Relaxed surfaces of Pd3Pb3Bi4 (Cmcm)

Miller indices refer to the conventional cell with roughly a = 4.8 Å, b = 33.0 Å, c = 6.8 Å. A slab's termination, or an adsorbate's site, needn't be the most stable one. Unless it was free, the lattice is the bulk crystal's, which may come from another functional.

A (061) slab (16 Bi, 12 Pb and 12 Pd atoms), relaxed in r2SCAN:
40
Lattice="4.6845 0 0 -2.3422 26.4278 0 0 0 22.1306" pbc="T T F"
Bi 0.001 9.626 6.759
Pb 2.345 7.404 7.285
Bi 2.345 13.419 7.45
Pb 0.002 17.476 7.839
Pd 2.343 10.509 8.055
Pb 2.343 21.646 8.208
Bi -0.001 3.925 8.304
Bi 0 26.003 8.299
Pd 0.003 14.499 8.745
Pd 2.344 18.794 9.148
Pd -0.001 0.964 9.344
Pd 2.34 5.283 9.335
Bi 0.001 11.721 9.253
Pd 0 23.11 9.279
Bi 2.344 15.914 9.612
Pb 0.001 20.212 9.848
Pb 2.342 24.588 10.043
Bi 2.341 2.37 10.106
Pb 2.338 8.807 10.224
Bi -0.003 6.46 10.372
Bi 0.003 14.404 11.758
Pb 2.346 12.056 11.907
Bi 2.344 18.494 12.024
Pb 0 22.703 12.087
Pb -0.001 0.652 12.283
Bi 2.34 4.949 12.519
Pd 2.345 15.581 12.795
Pd 0.001 19.899 12.787
Bi -0.001 9.143 12.877
Pd 2.342 24.181 12.851
Pd 2.34 2.07 12.983
Pd -0.003 6.365 13.386
Bi 0.001 16.939 13.827
Bi 2.342 21.289 13.832
Pb -0.001 25.645 13.922
Pd 2.342 10.355 14.075
Pb -0.002 3.388 14.291
Bi 2.339 7.445 14.681
Pb 2.34 13.46 14.846
Bi -0.001 11.238 15.371

A (061) slab with H added as an adsorbate (32 Bi, 1 H, 24 Pb and 24 Pd atoms), relaxed in r2SCAN with the first 40 atoms held:
81
Lattice="9.369 0 0 -2.3422 26.4278 0 0 0 22.1306" pbc="T T F"
Bi 0.001 9.626 5.509
Bi 4.685 9.626 5.509
Pb 2.345 7.404 6.035
Pb 7.029 7.404 6.035
Bi 2.345 13.419 6.2
Bi 7.03 13.419 6.2
Pb 0.002 17.476 6.589
Pb 4.687 17.476 6.589
Pd 2.343 10.509 6.805
Pd 7.027 10.509 6.805
Pb 2.343 21.646 6.958
Pb 7.027 21.646 6.958
Bi 0 26.003 7.049
Bi 4.685 26.003 7.049
Bi -0.001 3.925 7.054
Bi 4.684 3.925 7.054
Pd 0.003 14.499 7.495
Pd 4.687 14.499 7.495
Pd 2.344 18.794 7.898
Pd 7.029 18.794 7.898
Bi 0.001 11.721 8.003
Bi 4.686 11.721 8.003
Pd 0 23.11 8.029
Pd 4.684 23.11 8.029
Pd -0.001 0.964 8.094
Pd 4.684 0.964 8.094
Pd 2.34 5.283 8.085
Pd 7.024 5.283 8.085
Bi 2.344 15.914 8.362
Bi 7.029 15.914 8.362
Pb 0.001 20.212 8.598
Pb 4.686 20.212 8.598
Pb 2.342 24.588 8.793
Pb 7.027 24.588 8.793
Bi 2.341 2.37 8.856
Bi 7.025 2.37 8.856
Pb 2.338 8.807 8.974
Pb 7.023 8.807 8.974
Bi -0.003 6.46 9.122
Bi 4.681 6.46 9.122
Bi -0.007 14.392 10.517
Bi 4.68 14.402 10.517
Pb 2.343 12.012 10.643
Pb 7.001 12.015 10.651
Bi 2.342 18.491 10.782
Bi 7.016 18.484 10.784
Pb -0.014 22.668 10.836
Pb 4.676 22.691 10.843
Pb -0.01 0.648 11.012
Pb 4.681 0.644 11.012
Bi 7.018 4.969 11.244
Bi 2.339 4.967 11.256
Pd 2.331 15.607 11.519
Pd 7.022 15.593 11.535
Pd -0.005 19.883 11.531
Pd 4.683 19.904 11.538
Bi -0.012 9.142 11.645
Bi 4.675 9.148 11.65
Pd 2.339 24.174 11.597
Pd 7.009 24.186 11.599
Pd 7.018 2.065 11.747
Pd 2.33 2.08 11.789
Pd 0.002 6.365 12.142
Pd 4.672 6.371 12.142
Bi -0.01 16.923 12.592
Bi 4.678 16.927 12.596
Bi 2.335 21.284 12.6
Bi 7.023 21.283 12.601
Pb -0.001 25.584 12.677
Pb 4.681 25.654 12.682
Pd 2.332 10.346 12.838
Pd 7.018 10.347 12.844
Pb -0.066 3.425 13.085
Pb 4.721 3.421 13.082
H 2.304 1.904 13.373
Bi 2.336 7.442 13.445
Bi 7.024 7.432 13.441
Pb 2.306 13.409 13.562
Pb 7.04 13.408 13.575
Bi -0.008 11.161 14.189
Bi 4.673 11.198 14.172

A (061) slab with H added as an adsorbate (32 Bi, 1 H, 24 Pb and 24 Pd atoms), relaxed in r2SCAN with the first 40 atoms held:
81
Lattice="9.369 0 0 -2.3422 26.4278 0 0 0 22.1306" pbc="T T F"
Bi 0.001 9.626 5.509
Bi 4.685 9.626 5.509
Pb 2.345 7.404 6.035
Pb 7.029 7.404 6.035
Bi 2.345 13.419 6.2
Bi 7.03 13.419 6.2
Pb 0.002 17.476 6.589
Pb 4.687 17.476 6.589
Pd 2.343 10.509 6.805
Pd 7.027 10.509 6.805
Pb 2.343 21.646 6.958
Pb 7.027 21.646 6.958
Bi 0 26.003 7.049
Bi 4.685 26.003 7.049
Bi -0.001 3.925 7.054
Bi 4.684 3.925 7.054
Pd 0.003 14.499 7.495
Pd 4.687 14.499 7.495
Pd 2.344 18.794 7.898
Pd 7.029 18.794 7.898
Bi 0.001 11.721 8.003
Bi 4.686 11.721 8.003
Pd 0 23.11 8.029
Pd 4.684 23.11 8.029
Pd -0.001 0.964 8.094
Pd 4.684 0.964 8.094
Pd 2.34 5.283 8.085
Pd 7.024 5.283 8.085
Bi 2.344 15.914 8.362
Bi 7.029 15.914 8.362
Pb 0.001 20.212 8.598
Pb 4.686 20.212 8.598
Pb 2.342 24.588 8.793
Pb 7.027 24.588 8.793
Bi 2.341 2.37 8.856
Bi 7.025 2.37 8.856
Pb 2.338 8.807 8.974
Pb 7.023 8.807 8.974
Bi -0.003 6.46 9.122
Bi 4.681 6.46 9.122
Bi 4.689 14.45 10.522
Bi -0.021 14.452 10.519
Pb 7.012 12.083 10.624
Pb 2.332 12.13 10.651
Bi 2.338 18.504 10.779
Bi 7.021 18.521 10.782
Pb -0.006 22.704 10.841
Pb 4.669 22.705 10.841
Pb -0.008 0.614 10.97
Pb 4.674 0.686 11.044
Bi 2.339 4.969 11.275
Bi 7.002 4.965 11.277
Pd 0.001 19.916 11.54
Pd 4.675 19.916 11.538
Bi -0.003 9.144 11.606
Bi 4.675 9.182 11.607
Pd 2.33 15.602 11.554
Pd 7.019 15.65 11.565
Pd 2.333 24.206 11.597
Pd 7.017 24.165 11.602
Pd 2.293 2.125 11.75
Pd 7.049 2.123 11.749
Pd 4.671 6.394 12.116
Pd -0.016 6.384 12.245
Bi 0 16.962 12.607
Bi 4.665 16.963 12.607
Bi 2.336 21.305 12.602
Bi 7.02 21.299 12.605
Pb -0.006 25.67 12.674
Pb 4.684 25.668 12.672
Pd 2.338 10.395 12.798
Pd 7.024 10.39 12.797
Pb 4.665 3.416 13.057
Pb -0.013 3.062 13.21
H -0.014 5.208 13.414
Bi 2.374 7.531 13.438
Bi 6.969 7.534 13.436
Pb 2.332 13.433 13.606
Pb 7.02 13.425 13.57
Bi -0.004 11.209 14.143
Bi 4.68 11.185 14.16

A (061) slab with CO added as an adsorbate (32 Bi, 1 C, 1 O, 24 Pb and 24 Pd atoms), relaxed in r2SCAN with the first 40 atoms held:
82
Lattice="9.369 0 0 -2.3422 26.4278 0 0 0 22.1306" pbc="T T F"
Bi 0.001 9.626 5.509
Bi 4.685 9.626 5.509
Pb 2.345 7.404 6.035
Pb 7.029 7.404 6.035
Bi 2.345 13.419 6.2
Bi 7.03 13.419 6.2
Pb 0.002 17.476 6.589
Pb 4.687 17.476 6.589
Pd 2.343 10.509 6.805
Pd 7.027 10.509 6.805
Pb 2.343 21.646 6.958
Pb 7.027 21.646 6.958
Bi 0 26.003 7.049
Bi 4.685 26.003 7.049
Bi -0.001 3.925 7.054
Bi 4.684 3.925 7.054
Pd 0.003 14.499 7.495
Pd 4.687 14.499 7.495
Pd 2.344 18.794 7.898
Pd 7.029 18.794 7.898
Bi 0.001 11.721 8.003
Bi 4.686 11.721 8.003
Pd 0 23.11 8.029
Pd 4.684 23.11 8.029
Pd -0.001 0.964 8.094
Pd 4.684 0.964 8.094
Pd 2.34 5.283 8.085
Pd 7.024 5.283 8.085
Bi 2.344 15.914 8.362
Bi 7.029 15.914 8.362
Pb 0.001 20.212 8.598
Pb 4.686 20.212 8.598
Pb 2.342 24.588 8.793
Pb 7.027 24.588 8.793
Bi 2.341 2.37 8.856
Bi 7.025 2.37 8.856
Pb 2.338 8.807 8.974
Pb 7.023 8.807 8.974
Bi -0.003 6.46 9.122
Bi 4.681 6.46 9.122
Bi 0.083 14.506 10.519
Bi 4.643 14.371 10.68
Pb 2.334 11.813 10.844
Pb 7.171 12.121 10.829
Bi 2.357 18.684 10.772
Bi 7.045 18.663 10.752
Pb -0.003 22.839 10.84
Pb 4.685 22.799 10.842
Pb -0.017 0.634 11.022
Pb 4.68 0.644 11.019
Bi 2.284 4.814 11.223
Bi 6.993 4.898 11.225
Pd 7.02 15.792 11.315
Pd 2.385 15.864 11.479
Pd 4.702 20.029 11.509
Pd 0.005 20.117 11.507
Bi -0.014 9.049 11.637
Pd 2.345 24.227 11.632
Pd 7.013 24.233 11.637
Bi 4.325 8.962 11.691
Pd 2.322 1.998 11.759
Pd 7.017 2.055 11.764
Pd 4.612 6.172 12.128
Pd -0.024 6.263 12.112
Pd 6.775 10.01 12.572
Bi 4.72 17.09 12.554
Bi 2.358 21.387 12.639
Bi 7.024 21.401 12.629
Bi -0.014 16.885 12.681
Pb -0.002 25.689 12.742
Pb 4.67 25.701 12.731
Pb -0.03 3.337 13.078
Pb 4.659 3.316 13.085
Bi 4.74 12.012 13.142
Pd 2.165 10.379 13.27
Bi 6.941 7.293 13.404
Bi 2.28 7.146 13.481
Pb 1.68 13.898 13.483
Pb 7.567 14.334 13.651
Bi -0.534 11.385 13.877
C 2.514 10.126 15.173
O 2.745 10.07 16.29

A (061) slab (32 Bi, 24 Pb and 24 Pd atoms), relaxed in r2SCAN with the first 40 atoms held:
80
Lattice="9.369 0 0 -2.3422 26.4278 0 0 0 22.1306" pbc="T T F"
Bi 0.001 9.626 5.509
Bi 4.685 9.626 5.509
Pb 2.345 7.404 6.035
Pb 7.029 7.404 6.035
Bi 2.345 13.419 6.2
Bi 7.03 13.419 6.2
Pb 0.002 17.476 6.589
Pb 4.687 17.476 6.589
Pd 2.343 10.509 6.805
Pd 7.027 10.509 6.805
Pb 2.343 21.646 6.958
Pb 7.027 21.646 6.958
Bi 0 26.003 7.049
Bi 4.685 26.003 7.049
Bi -0.001 3.925 7.054
Bi 4.684 3.925 7.054
Pd 0.003 14.499 7.495
Pd 4.687 14.499 7.495
Pd 2.344 18.794 7.898
Pd 7.029 18.794 7.898
Bi 0.001 11.721 8.003
Bi 4.686 11.721 8.003
Pd 0 23.11 8.029
Pd 4.684 23.11 8.029
Pd -0.001 0.964 8.094
Pd 4.684 0.964 8.094
Pd 2.34 5.283 8.085
Pd 7.024 5.283 8.085
Bi 2.344 15.914 8.362
Bi 7.029 15.914 8.362
Pb 0.001 20.212 8.598
Pb 4.686 20.212 8.598
Pb 2.342 24.588 8.793
Pb 7.027 24.588 8.793
Bi 2.341 2.37 8.856
Bi 7.025 2.37 8.856
Pb 2.338 8.807 8.974
Pb 7.023 8.807 8.974
Bi -0.003 6.46 9.122
Bi 4.681 6.46 9.122
Bi 0.001 14.437 10.525
Bi 4.687 14.47 10.537
Bi 2.308 18.658 10.769
Bi 7.054 18.658 10.763
Pb 4.68 22.786 10.841
Pb -0.002 22.867 10.844
Pb 2.432 12.034 10.858
Pb 6.935 12.029 10.856
Pb 0.006 0.644 11.028
Pb 4.687 0.652 11.022
Bi 2.352 4.888 11.249
Bi 7.012 4.894 11.246
Pd 2.352 15.794 11.4
Pd 7.014 15.803 11.387
Pd 4.685 19.978 11.49
Pd -0.005 20.155 11.495
Bi -0.013 8.988 11.558
Pd 2.349 24.233 11.633
Pd 7.013 24.234 11.634
Pd 2.337 2.047 11.748
Pd 7.033 2.05 11.75
Bi 4.672 8.956 11.656
Pd -0.005 6.244 12.137
Pd 4.683 6.222 12.199
Bi 4.679 17.098 12.54
Bi 2.358 21.38 12.622
Bi 7.007 21.389 12.62
Pb 0.008 25.71 12.743
Pb 4.683 25.695 12.71
Pd 2.308 10.091 12.807
Pd 7.033 10.092 12.808
Bi -0.006 16.741 12.769
Pb 4.684 3.337 13.082
Pb -0.011 3.351 13.061
Bi 4.666 11.722 13.32
Bi 2.324 7.294 13.49
Bi 7.035 7.293 13.494
Pb 1.717 14.044 13.579
Pb 7.629 14.048 13.568
Bi -0.014 11.253 13.912
